Relaxed surfaces of InZnGeAs3 (I-42d)

Miller indices refer to the conventional cell with roughly a = 5.8 Å, c = 34.6 Å. A slab's termination, or an adsorbate's site, needn't be the most stable one. Unless it was free, the lattice is the bulk crystal's, which may come from another functional.

A (110) slab (36 As, 12 Ge, 12 In and 12 Zn atoms), relaxed in r2SCAN+rVV10:
72
Lattice="8.1794 0 0 -4.0897 17.3244 0 0 0 24.6119" pbc="T T F"
As 6.145 1.778 6.776
As 1.981 7.117 6.833
As 6.21 7.027 6.892
As -2.079 12.989 6.913
As 2.035 1.758 7.131
As 2.093 13.083 7.117
In 4.197 0.367 7.571
Zn 4.051 6.042 7.638
In 8.061 0.354 7.655
Ge 0.046 5.993 7.673
Zn -0.03 11.912 7.702
Ge 4.166 11.919 7.682
Zn 6.115 2.798 9.042
In 2.051 8.505 9.099
In 6.151 8.521 9.07
Zn -2.078 14.194 9.1
As -0.045 15.63 9.14
Ge 2.012 14.294 9.236
Ge 2.059 2.928 9.259
As -0.034 4.234 9.305
As 4.123 4.26 9.285
As 0.009 10.128 9.341
As 4.104 10.125 9.257
As 4.077 15.624 9.253
As 6.146 1.522 11.199
As 2.074 6.949 11.245
As 6.102 7.003 11.233
As -2.032 12.905 11.219
As 2.031 1.538 11.272
Ge 4.11 5.593 11.342
Zn -0.028 5.656 11.336
Zn 4.102 11.537 11.308
As 2.047 12.906 11.288
In -0.018 17.227 11.284
In 4.096 17.231 11.341
Ge 0.001 11.508 11.355
Ge 6.135 2.846 13.257
Zn 2.057 2.874 13.304
As 0.002 4.244 13.324
In 2.051 8.569 13.271
In 6.117 8.565 13.328
As 4.076 10.2 13.34
Ge -2.025 14.255 13.27
Zn 2.017 14.319 13.276
As 4.102 4.243 13.393
As 0.011 10.184 13.412
As 4.119 15.611 13.366
As -0.032 15.665 13.379
As 6.143 1.466 15.271
As -2.012 12.922 15.327
As 2.011 12.896 15.307
As 2.06 1.463 15.355
Ge -0.032 5.632 15.376
As 2.032 6.962 15.359
Ge 4.104 11.59 15.353
Zn 4.057 5.532 15.512
As 6.09 6.968 15.472
In 0.016 17.183 15.542
In 4.095 17.167 15.513
Zn -0.02 11.461 15.57
Zn 6.105 3.25 16.91
Ge 2.121 3.256 16.93
Ge 2.091 14.655 16.939
In -1.938 9.029 17.041
In 1.927 9.016 16.957
Zn -2.084 14.704 16.973
As 0.048 4.421 17.495
As 4.08 10.42 17.481
As 4.055 4.327 17.699
As 0.075 15.689 17.719
As 0.011 10.441 17.836
As 4.026 15.779 17.779

A (106) slab (60 As, 20 Ge, 20 In and 20 Zn atoms), relaxed in r2SCAN+rVV10:
120
Lattice="5.7837 0 0 0 49.0386 0 0 0 22.7909" pbc="T T F"
As 1.472 26.455 6.713
As 1.419 38.771 6.725
As 1.348 14.001 7.046
As 1.538 30.878 7.033
As 1.308 1.829 7.077
As 1.605 43.203 7.075
As 1.458 10.151 7.185
As 1.72 18.382 7.209
As 1.468 22.362 7.184
As 1.536 34.658 7.157
As 1.408 46.972 7.236
As 1.781 6.211 7.288
In 0.336 28.591 7.524
Zn 0.351 24.48 7.579
Zn 0.338 36.767 7.573
In 0.333 40.953 7.568
In 0.282 4.175 7.845
In 0.284 16.299 7.751
Zn 0.342 20.312 7.757
Ge 0.281 32.697 7.804
Zn 0.372 8.129 7.917
Ge 0.263 12.034 7.887
Ge 0.293 44.965 7.93
Ge 0.221 48.925 7.941
In 2.681 26.501 9.048
As 4.188 36.69 9.049
In 2.677 38.828 9.019
As 4.186 24.34 9.071
Ge 2.757 22.342 9.196
Zn 2.742 30.622 9.235
Ge 2.842 34.674 9.229
In 2.762 2.031 9.316
In 2.78 14.25 9.306
As 4.259 20.371 9.31
As 4.225 28.674 9.302
As 4.211 32.626 9.319
As 4.188 40.971 9.34
Zn 2.707 42.934 9.327
As 4.252 8.141 9.44
Zn 2.68 10.065 9.362
As 4.191 12.04 9.384
Ge 2.787 18.404 9.385
Zn 2.751 46.858 9.404
As 4.167 48.871 9.427
Ge 2.785 6.187 9.501
As 4.224 16.422 9.533
As 4.22 44.892 9.464
As 4.195 4.173 9.627
In 5.658 24.504 11.213
As 1.4 34.64 11.23
In 5.687 36.804 11.187
Zn 5.715 20.385 11.289
As 1.386 22.37 11.258
As 1.342 26.676 11.341
Ge 5.634 28.608 11.309
As 1.338 30.605 11.271
Zn 5.753 32.634 11.256
As 1.376 38.973 11.338
Ge 5.64 40.895 11.313
As 1.341 18.352 11.395
As 1.334 42.871 11.395
Zn 5.753 4.069 11.535
As 1.338 6.098 11.52
Ge 5.634 8.095 11.482
As 1.342 10.027 11.45
As 1.386 14.333 11.533
Zn 5.715 16.318 11.502
Ge 5.64 44.847 11.478
As 1.376 46.769 11.453
As 1.4 2.064 11.561
In 5.658 12.199 11.578
In 5.687 48.938 11.604
As 4.195 32.53 13.164
As 4.224 20.281 13.258
Ge 2.785 30.516 13.29
As 4.22 40.85 13.327
Ge 2.787 18.299 13.406
As 4.191 24.663 13.407
Zn 2.68 26.639 13.429
As 4.252 28.563 13.351
As 4.167 36.871 13.364
Zn 2.751 38.884 13.386
As 4.211 4.078 13.471
As 4.225 8.029 13.489
As 4.259 16.333 13.481
In 2.78 22.453 13.485
In 2.762 34.672 13.475
Zn 2.707 42.808 13.463
As 4.188 44.771 13.451
Ge 2.842 2.029 13.562
Zn 2.742 6.082 13.556
Ge 2.757 14.362 13.595
As 4.188 0.013 13.742
In 2.681 10.202 13.743
As 4.186 12.363 13.72
In 2.677 46.914 13.772
Ge 0.221 36.817 14.85
Ge 0.263 24.67 14.904
Zn 0.372 28.575 14.874
In 0.282 32.529 14.946
Ge 0.293 40.777 14.861
Ge 0.281 4.006 14.987
Zn 0.342 16.392 15.034
In 0.284 20.404 15.04
Zn 0.351 12.224 15.212
In 0.333 44.789 15.223
Zn 0.338 48.975 15.218
In 0.336 8.112 15.267
As 1.781 30.492 15.503
As 1.536 2.046 15.634
As 1.468 14.342 15.606
As 1.72 18.321 15.582
As 1.458 26.553 15.606
As 1.408 38.77 15.555
As 1.348 22.703 15.745
As 1.308 34.874 15.714
As 1.605 42.539 15.716
As 1.538 5.826 15.758
As 1.472 10.249 16.078
As 1.419 46.971 16.066

A (105) slab (36 As, 12 Ge, 12 In and 12 Zn atoms), relaxed in r2SCAN+rVV10 with the first 26 atoms held:
72
Lattice="5.7837 0 0 -2.8919 22.5656 0 0 0 27.4392" pbc="T T F"
Zn 0 22.487 11.388
As 1.427 20.496 11.61
Zn 0 18.506 11.832
As 1.453 16.54 12.11
As 1.419 12.222 12.247
In 0 14.392 12.165
Ge 0 10.251 12.476
As 1.446 8.275 12.735
Zn 0 6.296 12.942
As 1.472 4.343 13.205
In 0 2.183 13.275
As 1.439 0 13.372
Ge 2.892 20.607 13.586
As -1.427 18.643 13.831
Ge 2.892 16.679 14.075
As -1.453 14.721 14.289
In 2.892 12.539 14.386
As 4.364 10.378 14.456
Zn 2.892 8.425 14.719
As 4.338 6.446 14.926
Ge 2.892 4.47 15.185
As 4.311 2.499 15.414
In 2.892 0.33 15.496
As 1.453 20.747 15.552
Zn 0 18.781 15.829
As 1.427 16.79 16.051
As 1.672 20.443 7.433
As 3.662 2.211 7.525
As 1.446 15.924 7.619
Zn 0.26 22.387 7.929
As 1.542 12.038 8.025
In 0.333 18.277 8.057
As 1.975 8.13 8.453
Ge 0.339 13.981 8.551
As 1.627 3.457 8.709
Zn 0.481 10.039 8.934
In 0.533 6.072 9.075
Ge -0.223 1.814 9.173
As -1.615 22.405 9.434
Ge 2.805 20.419 9.584
As -1.504 18.486 9.845
In 2.848 16.292 9.879
As -1.522 14.083 10.028
Zn 2.791 12.068 10.204
As 4.367 10.145 10.459
Ge 2.945 8.155 10.7
As 4.391 6.127 10.902
In 2.847 4.006 11.024
As 4.306 1.907 11.223
Zn 0.03 14.762 16.21
As 1.397 12.784 16.466
As 1.33 8.609 16.643
In -0.224 10.775 16.81
Ge 0.003 6.587 16.956
As 1.448 4.601 17.177
Zn -0.084 2.672 17.463
As 1.383 0.656 17.622
As -1.43 18.844 17.804
In 2.884 21.006 17.775
Ge 2.998 16.83 18.019
As -1.433 14.79 18.176
In 3.201 8.766 18.455
Ge 2.529 13.108 18.62
Zn 3.364 4.714 18.7
Ge 3.269 0.747 19.084
As 4.711 6.711 19.123
As 4.105 11.159 19.052
Zn 0.696 14.915 19.385
As 4.424 2.713 19.612
In 0.453 18.98 19.552
As 1.479 21.374 20.025
As 1.885 16.886 20.174

A (112) slab (36 As, 12 Ge, 12 In and 12 Zn atoms), relaxed in r2SCAN+rVV10 with the first 24 atoms held:
72
Lattice="8.1794 0 0 0 17.8006 0 0 0 25.2987" pbc="T T F"
In 2.045 7.961 11.15
In 6.135 7.961 11.15
In 0 16.861 11.15
In 4.09 16.861 11.15
As 2.059 0.625 11.544
As 6.121 0.636 11.498
As 0.014 9.536 11.498
As 4.076 9.526 11.544
Ge 0 4.591 12.456
Zn 4.09 4.625 12.464
Zn 2.045 13.525 12.464
Ge 6.135 13.491 12.456
As 2.021 5.924 12.756
As 6.158 5.917 12.783
As 4.114 14.824 12.756
As 8.156 14.818 12.783
Ge 2.045 1.491 13.825
Zn 6.135 1.457 13.817
Zn 0 10.357 13.817
Ge 4.09 10.391 13.825
As 4.103 2.809 14.123
As 8.166 2.803 14.148
As 2.032 11.709 14.123
As 6.148 11.703 14.148
As 2.068 1.933 7.267
As 4.066 10.834 7.267
As 6.135 1.847 7.51
As -0.001 10.748 7.51
In 4.004 0.345 7.726
In 0.102 0.385 7.694
In 2.13 9.245 7.726
In 6.032 9.285 7.694
Ge 4.117 5.384 8.255
Ge 2.018 14.284 8.255
As 2.12 6.834 8.713
As 6.05 6.895 8.697
As 4.014 15.735 8.713
As 0.085 15.795 8.697
Zn 8.148 5.776 8.95
Zn 6.166 14.676 8.95
Zn 2.098 2.338 9.733
Zn 4.036 11.238 9.733
Ge 6.103 2.46 9.862
Ge 0.032 11.361 9.862
As 0.038 3.699 10.174
As 4.061 3.794 10.171
As 6.097 12.599 10.174
As 2.073 12.694 10.171
In 2.048 6.82 15.277
In 6.124 6.874 15.261
In 4.087 15.72 15.277
In 0.011 15.774 15.261
As 0.004 8.473 15.376
As 4.085 8.515 15.375
As 2.049 17.415 15.375
As 6.13 17.373 15.376
Ge 4.079 3.728 16.456
Zn 8.153 3.691 16.501
Ge 2.055 12.628 16.456
Zn 6.161 12.592 16.501
As 6.085 4.993 17.005
As 0.049 13.893 17.005
As 2.062 4.963 17.093
As 4.073 13.864 17.093
Zn 2.046 1.004 17.346
Ge 6.208 0.984 17.312
Zn 4.089 9.904 17.346
Ge 8.106 9.884 17.312
As 4.159 1.958 18.17
As 1.976 10.858 18.17
As 8.138 1.878 18.262
As 6.175 10.779 18.262

A (110) slab with H added as an adsorbate (24 As, 8 Ge, 1 H, 8 In and 8 Zn atoms), relaxed in RPBE with the first 24 atoms held:
49
Lattice="8.419 0 0 -4.2095 17.8009 0 0 0 20.705" pbc="T T F"
As 0.004 10.644 5.527
As 4.297 16.182 5.645
As 4.281 4.362 5.656
As -0.088 16.067 5.662
As -0.1 4.481 5.833
As 4.211 10.649 5.854
Zn 2.114 3.323 6.4
In -1.993 9.237 6.432
In 2.006 9.219 6.372
Zn 2.154 15.073 6.406
Ge 6.242 3.244 6.483
Ge -2.146 15.004 6.483
Zn 4.277 5.67 7.842
Zn 0.018 11.754 7.802
In -0.033 17.629 7.865
Ge -0.008 5.744 7.991
As 2.132 7.1 7.978
Ge 4.184 11.832 8.041
In 4.234 17.599 7.968
As 2.095 1.505 8.091
As 6.325 7.16 8.096
As 2.079 13.249 8.098
As 6.301 1.452 8.158
As -2.089 13.206 8.156
As 4.206 4.306 10.043
As 0.023 10.417 10.02
As -0.035 4.355 10.107
As 4.22 10.438 10.142
As -0.001 16.038 10.089
Ge 2.065 2.916 10.165
In 2.106 8.7 10.238
Ge 2.099 14.613 10.235
As 4.214 16.006 10.188
In 6.346 8.74 10.332
Zn 6.313 2.845 10.401
Zn -2.082 14.528 10.415
Ge 4.163 6.105 11.713
In 4.284 0.298 11.76
In 8.276 0.3 11.806
Zn 0.053 6.171 11.8
Zn 4.315 12.258 11.845
Ge 0.059 11.881 12.052
As 2.071 1.738 12.345
As 2.074 13.404 12.375
As 6.223 7.169 12.532
As -1.945 13.298 12.535
As 2.197 7.287 12.565
As 6.275 1.729 12.671
H 0.233 10.9 13.259

A (110) slab with H added as an adsorbate (24 As, 8 Ge, 1 H, 8 In and 8 Zn atoms, net moment 1 μB), relaxed in RPBE with the first 24 atoms held:
49
Lattice="8.419 0 0 -4.2095 17.8009 0 0 0 20.705" pbc="T T F"
As 0.004 10.644 5.527
As 4.297 16.182 5.645
As 4.281 4.362 5.656
As -0.088 16.067 5.662
As -0.1 4.481 5.833
As 4.211 10.649 5.854
Zn 2.114 3.323 6.4
In -1.993 9.237 6.432
In 2.006 9.219 6.372
Zn 2.154 15.073 6.406
Ge 6.242 3.244 6.483
Ge -2.146 15.004 6.483
Zn 4.277 5.67 7.842
Zn 0.018 11.754 7.802
In -0.033 17.629 7.865
Ge -0.008 5.744 7.991
As 2.132 7.1 7.978
Ge 4.184 11.832 8.041
In 4.234 17.599 7.968
As 2.095 1.505 8.091
As 6.325 7.16 8.096
As 2.079 13.249 8.098
As 6.301 1.452 8.158
As -2.089 13.206 8.156
As 4.22 4.32 10.055
As -0.023 4.356 10.11
As 0.027 10.406 10.068
As 4.215 10.372 10.093
As 0.024 16.063 10.12
Ge 2.078 2.945 10.152
In 2.102 8.699 10.221
Ge 2.091 14.616 10.235
As 4.203 16.018 10.222
In -2.064 8.741 10.334
Zn -2.056 14.659 10.271
Zn 6.328 2.87 10.408
Ge 4.161 6.121 11.727
In 8.308 0.339 11.819
In 4.312 0.355 11.769
Zn 0.061 6.178 11.804
Zn 4.032 12.121 11.835
Ge 0.144 11.747 12.172
As -2.041 12.996 12.156
As 2.096 1.765 12.339
As 2.028 13.428 12.443
As 6.233 7.166 12.533
As 2.192 7.303 12.562
As 6.308 1.748 12.692
H -1.887 13.862 13.408

A (110) slab with H added as an adsorbate (24 As, 8 Ge, 1 H, 8 In and 8 Zn atoms, net moment 1 μB), relaxed in RPBE with the first 24 atoms held:
49
Lattice="8.419 0 0 -4.2095 17.8009 0 0 0 20.705" pbc="T T F"
As 0.004 10.644 5.527
As 4.297 16.182 5.645
As 4.281 4.362 5.656
As -0.088 16.067 5.662
As -0.1 4.481 5.833
As 4.211 10.649 5.854
Zn 2.114 3.323 6.4
In -1.993 9.237 6.432
In 2.006 9.219 6.372
Zn 2.154 15.073 6.406
Ge 6.242 3.244 6.483
Ge -2.146 15.004 6.483
Zn 4.277 5.67 7.842
Zn 0.018 11.754 7.802
In -0.033 17.629 7.865
Ge -0.008 5.744 7.991
As 2.132 7.1 7.978
Ge 4.184 11.832 8.041
In 4.234 17.599 7.968
As 2.095 1.505 8.091
As 6.325 7.16 8.096
As 2.079 13.249 8.098
As 6.301 1.452 8.158
As -2.089 13.206 8.156
As 4.227 4.347 10.042
As -0.064 10.368 10.045
As -0.029 4.318 10.092
In 2.124 8.808 10.14
As 4.239 10.41 10.123
As 0.02 16.061 10.105
Ge 2.122 2.941 10.16
Ge 2.109 14.656 10.202
As 4.243 16.005 10.229
Zn 6.274 2.857 10.373
In 6.276 8.658 10.389
Zn -2.034 14.572 10.37
Ge -0.084 12.173 11.699
In 4.317 0.33 11.78
In 8.32 0.338 11.814
Zn 4.199 12.237 11.804
Zn -0.235 6.056 11.859
Ge 4.261 5.679 12.163
As 2.108 7.008 12.168
As 2.11 1.755 12.342
As 1.994 13.403 12.364
As -2.05 13.259 12.557
As 6.312 1.746 12.668
As 6.179 7.215 12.669
H 2.299 7.897 13.398

A (110) slab (24 As, 8 Ge, 8 In and 8 Zn atoms), relaxed in RPBE with the first 24 atoms held:
48
Lattice="8.419 0 0 -4.2095 17.8009 0 0 0 20.705" pbc="T T F"
As 0.004 10.644 5.527
As 4.297 16.182 5.645
As 4.281 4.362 5.656
As -0.088 16.067 5.662
As -0.1 4.481 5.833
As 4.211 10.649 5.854
Zn 2.114 3.323 6.4
In -1.993 9.237 6.432
In 2.006 9.219 6.372
Zn 2.154 15.073 6.406
Ge 6.242 3.244 6.483
Ge -2.146 15.004 6.483
Zn 4.277 5.67 7.842
Zn 0.018 11.754 7.802
In -0.033 17.629 7.865
Ge -0.008 5.744 7.991
As 2.132 7.1 7.978
Ge 4.184 11.832 8.041
In 4.234 17.599 7.968
As 2.095 1.505 8.091
As 6.325 7.16 8.096
As 2.079 13.249 8.098
As 6.301 1.452 8.158
As -2.089 13.206 8.156
As -0.025 4.345 10.105
As 4.218 4.305 10.052
As -0.019 10.358 10.052
As 4.192 10.406 10.11
As 0.023 16.055 10.102
Ge 2.076 2.932 10.158
In 2.122 8.705 10.233
Ge 2.111 14.651 10.206
As 4.248 15.996 10.227
In 6.277 8.734 10.336
Zn 6.328 2.853 10.413
Zn -2.027 14.562 10.376
Ge 4.156 6.106 11.719
Ge -0.073 12.157 11.722
In 4.318 0.327 11.774
In 8.32 0.314 11.83
Zn 0.053 6.166 11.795
Zn 4.204 12.219 11.805
As 2.105 1.745 12.342
As 2.002 13.395 12.367
As 6.225 7.152 12.53
As 2.184 7.289 12.558
As -2.045 13.244 12.559
As 6.314 1.725 12.691
